Relaxed structures: Pnma GdAlO3(001) on Fd-3m Si(110)

1 cell of GdAlO3(001) on 2 of Si(110), with [100] along [001]; the film is strained by +3.8% and +2.9% in the plane and −2.0% along its normal. The learned potential PET-MAD placed the film on the substrate, for up to three pairs of terminations. DFT then relaxed up to 6 Å on each side of the interface, with the rest of the substrate held and the rest of the film rigid, and the same atoms of each slab alone.

The interface (14 Al, 14 Gd, 4 H, 42 O and 48 Si atoms), relaxed in r2SCAN+rVV10:
122
Lattice="0 5.431 0 -7.6806 0 0 0 0 56" pbc="T T F"
H -7.673 2.223 7.533
H -3.832 2.223 7.533
H -5.749 4.58 7.533
H -1.909 4.58 7.533
Si -5.753 0.02 8.749
Si -1.913 0.02 8.749
Si -7.672 1.355 8.75
Si -3.832 1.355 8.75
Si -7.675 2.723 10.649
Si -3.835 2.723 10.649
Si -5.754 4.077 10.648
Si -1.914 4.077 10.648
Si -5.758 0.004 12.563
Si -1.918 0.004 12.563
Si -7.677 1.359 12.562
Si -3.836 1.359 12.562
Si -3.84 2.716 14.476
Si 0 2.716 14.476
Si -5.76 4.073 14.476
Si -1.92 4.073 14.476
Si -5.76 0 16.396
Si -1.92 0 16.396
Si -3.84 1.358 16.396
Si 0 1.358 16.396
Si -3.84 2.716 18.317
Si 0 2.716 18.317
Si -5.76 4.073 18.317
Si -1.92 4.073 18.317
Si -5.76 0 20.237
Si -1.92 0 20.237
Si -3.84 1.358 20.237
Si 0 1.358 20.237
Si -3.84 2.716 22.157
Si 0 2.716 22.157
Si -5.76 4.073 22.157
Si -1.92 4.073 22.157
Si -5.76 0 24.077
Si -1.92 0 24.077
Si -3.84 1.358 24.077
Si 0 1.358 24.077
Si -7.679 2.715 26.004
Si -3.84 2.715 26.004
Si -5.76 4.074 25.992
Si -1.92 4.076 26.005
Si -7.672 1.341 27.923
Si -3.848 1.341 27.923
Si -5.76 5.397 27.926
Si -1.919 5.424 27.933
Si -3.83 2.777 29.782
Si -0.011 2.777 29.782
Si -1.92 4.186 29.933
Si -5.761 4.201 29.953
O -3.754 1.856 31.289
O -0.088 1.856 31.288
Gd -1.922 0.633 32.316
Gd -5.761 0.746 32.307
O -5.76 3.054 32.539
Al -7.68 3.18 32.588
Al -3.842 3.18 32.589
O -1.921 3.106 32.84
O -7.519 4.878 33.27
O -4.003 4.88 33.269
O -7.516 2.027 34.007
O -4.005 2.026 34.01
O -1.92 0.475 34.641
Al -3.814 0.4 34.943
Al -0.027 0.402 34.937
Gd -5.759 3.388 34.878
Gd -1.922 2.784 35.098
O -5.763 0.264 35.249
O -3.561 4.216 35.983
O -0.278 4.22 35.995
O -3.524 1.476 36.503
O -0.318 1.483 36.492
O -5.748 2.95 37.088
Gd -1.915 0.065 37.413
Al -3.844 3.079 37.502
Al -0.004 3.078 37.503
Gd -5.773 0.663 37.594
O -1.939 3.207 37.918
O -7.346 4.631 38.591
O -4.213 4.696 38.558
O -7.348 1.916 38.969
O -4.212 1.981 39.002
O -1.94 0.489 39.642
Gd -5.771 3.378 39.967
Al -3.845 0.364 40.059
Al -0.004 0.363 40.058
Gd -1.914 2.779 40.147
O -5.749 0.236 40.473
O -3.476 4.177 41.111
O -0.34 4.243 41.146
O -0.341 1.527 41.524
O -3.475 1.462 41.557
O -5.748 2.95 42.197
Gd -1.915 0.065 42.522
Al -3.844 3.079 42.611
Al -0.004 3.078 42.612
Gd -5.773 0.663 42.703
O -1.939 3.207 43.027
O -7.317 4.693 43.613
O -4.216 4.699 43.602
O -7.33 1.943 44.104
O -4.208 1.946 44.116
O -1.926 0.509 44.735
Gd -5.765 3.371 45.027
Al -3.855 0.358 45.142
Al 0.001 0.357 45.148
Gd -1.931 2.727 45.271
O -5.768 0.186 45.583
O -3.555 4.153 46.02
O -0.304 4.153 46.023
O -3.544 1.466 46.724
O -0.312 1.468 46.719
O -5.77 2.82 47.417
Al -3.816 3.197 47.55
Al -0.035 3.198 47.549
Gd -1.925 5.427 47.703
Gd -5.764 0.407 47.777
O -1.927 3.159 47.867
O -7.526 4.738 48.52
O -4.004 4.736 48.522

The strained slab of Pnma GdAlO3(001) alone (14 Al, 14 Gd and 42 O atoms), relaxed in r2SCAN+rVV10:
70
Lattice="0 5.431 0 -7.6806 0 0 0 0 30.24" pbc="T T F"
O -3.699 1.39 6.598
O -0.146 1.389 6.598
O -5.762 2.973 7.295
Gd -1.923 0.278 7.371
Gd -5.762 0.667 7.44
Al -7.657 2.906 7.588
Al -3.867 2.907 7.588
O -1.922 3.262 7.706
O -7.41 4.626 8.439
O -4.114 4.627 8.436
O -7.416 1.943 9.106
O -4.104 1.943 9.109
O -1.921 0.465 9.607
Gd -5.76 3.373 9.896
Al -3.834 0.326 10.02
Al -0.01 0.327 10.013
Gd -1.923 2.763 10.119
O -5.764 0.207 10.374
O -3.514 4.181 11.061
O -0.326 4.184 11.072
O -3.49 1.44 11.548
O -0.355 1.447 11.537
O -5.75 2.912 12.152
Gd -1.916 0.028 12.477
Al -3.845 3.042 12.566
Al -0.005 3.041 12.567
Gd -5.774 0.625 12.658
O -1.94 3.17 12.982
O -4.214 4.659 13.622
O -7.348 4.594 13.655
O -7.349 1.879 14.033
O -4.213 1.944 14.066
O -1.941 0.452 14.707
Gd -5.772 3.341 15.031
Al -3.846 0.327 15.123
Al -0.006 0.326 15.122
Gd -1.915 2.742 15.211
O -5.75 0.199 15.537
O -3.477 4.139 16.175
O -0.341 4.206 16.21
O -3.476 1.425 16.621
O -0.343 1.49 16.588
O -5.75 2.912 17.261
Gd -1.916 0.028 17.586
Al -3.845 3.042 17.675
Al -0.005 3.041 17.676
Gd -5.774 0.625 17.767
O -1.94 3.17 18.091
O -7.318 4.656 18.677
O -4.218 4.662 18.666
O -7.331 1.905 19.168
O -4.209 1.908 19.18
O -1.927 0.472 19.799
Gd -5.766 3.334 20.091
Al -3.856 0.321 20.206
Al -0.001 0.32 20.212
Gd -1.932 2.689 20.335
O -5.769 0.149 20.647
O -3.557 4.116 21.084
O -0.306 4.116 21.087
O -3.546 1.429 21.788
O -0.313 1.431 21.783
O -5.771 2.783 22.481
Al -3.817 3.16 22.614
Al -0.037 3.161 22.613
Gd -5.766 0.37 22.841
Gd -1.926 5.389 22.767
O -1.928 3.122 22.932
O -7.528 4.701 23.584
O -4.005 4.699 23.585

The interface (14 Al, 14 Gd, 4 H, 42 O and 48 Si atoms), relaxed in r2SCAN+rVV10:
122
Lattice="0 5.431 0 -7.6806 0 0 0 0 56" pbc="T T F"
H -7.673 2.223 7.441
H -3.832 2.223 7.441
H -5.749 4.58 7.441
H -1.909 4.58 7.441
Si -5.753 0.02 8.656
Si -1.913 0.02 8.656
Si -7.672 1.355 8.658
Si -3.832 1.355 8.658
Si -7.675 2.723 10.557
Si -3.835 2.723 10.557
Si -5.754 4.077 10.556
Si -1.914 4.077 10.556
Si -5.758 0.004 12.471
Si -1.918 0.004 12.471
Si -7.677 1.359 12.47
Si -3.836 1.359 12.47
Si -3.84 2.716 14.384
Si 0 2.716 14.384
Si -5.76 4.073 14.384
Si -1.92 4.073 14.384
Si -5.76 0 16.304
Si -1.92 0 16.304
Si -3.84 1.358 16.304
Si 0 1.358 16.304
Si -3.84 2.716 18.224
Si 0 2.716 18.224
Si -5.76 4.073 18.224
Si -1.92 4.073 18.224
Si -5.76 0 20.145
Si -1.92 0 20.145
Si -3.84 1.358 20.145
Si 0 1.358 20.145
Si -3.84 2.716 22.065
Si 0 2.716 22.065
Si -5.76 4.073 22.065
Si -1.92 4.073 22.065
Si -5.76 0 23.985
Si -1.92 0 23.985
Si -3.84 1.358 23.985
Si 0 1.358 23.985
Si -3.824 2.705 25.909
Si -0.004 2.746 25.869
Si -5.744 4.068 25.917
Si -1.926 4.091 25.931
Si -7.678 1.34 27.727
Si -5.746 0.018 27.824
Si -3.84 1.356 27.829
Si -1.901 5.425 27.896
Si -7.456 2.698 29.584
Si -2.006 3.939 29.748
Si -3.904 2.62 29.77
Si -5.786 4.261 29.834
O -7.055 1.791 30.943
O -2.203 4.62 31.317
O -4.439 0.526 32.329
Al -6.337 0.73 32.253
Gd -0.615 3.11 32.388
Gd -4.408 3.644 32.437
Al -2.561 0.59 32.456
O -0.7 0.786 32.779
O -2.741 2.279 33.312
O -6.12 2.259 33.355
O -6.254 4.882 33.717
O -2.777 4.902 33.92
O -0.622 3.394 34.618
Gd -4.529 0.89 34.748
Al -6.398 3.328 34.878
Al -2.531 3.317 34.925
Gd -0.629 0.303 34.974
O -4.468 3.218 35.197
O -6.67 1.721 35.931
O -2.248 1.719 35.926
O -2.22 4.419 36.427
O -6.677 4.455 36.36
O -4.445 0.469 37.007
Gd -0.612 3.015 37.332
Al -6.382 0.598 37.423
Al -2.541 0.598 37.422
Gd -4.47 3.613 37.514
O -0.636 0.726 37.838
O -6.043 2.15 38.511
O -2.91 2.215 38.478
O -6.044 4.866 38.889
O -2.909 4.931 38.922
O -0.637 3.439 39.562
Gd -4.468 0.897 39.886
Al -6.382 3.313 39.977
Al -2.542 3.314 39.978
Gd -0.611 0.299 40.067
O -4.445 3.186 40.392
O -2.173 1.696 41.031
O -6.717 1.762 41.065
O -6.719 4.477 41.443
O -2.171 4.412 41.476
O -4.445 0.469 42.116
Gd -0.612 3.015 42.441
Al -6.382 0.598 42.532
Al -2.541 0.598 42.531
Gd -4.47 3.613 42.623
O -0.636 0.726 42.947
O -6.034 2.188 43.591
O -2.924 2.189 43.554
O -6.001 4.887 43.987
O -2.901 4.918 44.11
O -0.706 3.458 44.579
Al -2.528 3.262 45.023
Gd -0.605 0.346 45.13
Gd -4.498 0.876 45.108
Al -6.422 3.299 45.054
O -4.399 3.179 45.579
O -2.178 1.704 46.073
O -6.717 1.814 46.139
O -6.928 4.492 46.321
O -2.173 4.504 46.974
O -4.617 0.417 47.381
Al -6.394 0.091 47.666
Al -2.181 0.778 47.658
Gd -0.367 3.03 47.739
Gd -4.151 3.45 47.777
O -0.354 0.764 48.103
O -2.554 2.207 48.625
O -6.183 3.951 48.633

The strained slab of Pnma GdAlO3(001) alone (14 Al, 14 Gd and 42 O atoms), relaxed in r2SCAN+rVV10:
70
Lattice="0 5.431 0 -7.6806 0 0 0 0 30.72" pbc="T T F"
O -2.625 4.555 6.575
O -6.629 2.745 6.679
O -4.768 0.522 7.215
Gd -0.906 3.568 7.519
Al -2.956 0.512 7.593
Al -6.412 1.185 7.571
Gd -4.704 3.636 7.596
O -0.364 0.482 7.846
O -2.83 2.181 8.289
O -5.921 2.085 9.011
O -5.98 4.748 9.209
O -2.842 4.935 9.157
O -0.662 3.444 9.782
Gd -0.526 0.362 10.188
Gd -4.465 0.817 10.188
Al -6.322 3.314 10.281
Al -2.522 3.373 10.291
O -4.345 3.171 10.687
O -2.165 1.728 11.22
O -6.713 1.76 11.368
O -6.689 4.462 11.735
O -2.167 4.476 11.747
O -4.426 0.484 12.391
Gd -0.592 3.03 12.716
Al -6.362 0.613 12.806
Al -2.521 0.613 12.805
Gd -4.45 3.628 12.897
O -0.616 0.741 13.221
O -6.023 2.165 13.894
O -2.89 2.23 13.861
O -6.025 4.881 14.272
O -2.89 4.946 14.306
O -0.617 3.454 14.945
Gd -4.448 0.912 15.27
Gd -0.591 0.314 15.45
Al -6.362 3.328 15.361
Al -2.522 3.329 15.362
O -4.426 3.201 15.776
O -2.153 1.711 16.414
O -6.698 1.777 16.449
O -6.699 4.492 16.827
O -2.152 4.428 16.86
O -4.426 0.484 17.5
Gd -0.592 3.03 17.825
Al -6.362 0.613 17.915
Al -2.521 0.613 17.914
Gd -4.45 3.628 18.006
O -0.616 0.741 18.33
O -2.905 2.204 18.937
O -6.014 2.204 18.974
O -5.981 4.902 19.37
O -2.881 4.933 19.493
O -0.686 3.473 19.963
Al -6.403 3.314 20.438
Al -2.508 3.277 20.406
Gd -0.586 0.361 20.513
Gd -4.478 0.891 20.492
O -4.38 3.194 20.962
O -2.158 1.719 21.457
O -6.697 1.829 21.522
O -6.909 4.507 21.705
O -2.153 4.519 22.357
O -4.597 0.432 22.764
Al -6.375 0.106 23.049
Al -2.161 0.793 23.042
Gd -0.347 3.045 23.122
Gd -4.131 3.465 23.16
O -0.335 0.779 23.487
O -2.534 2.222 24.009
O -6.163 3.966 24.016
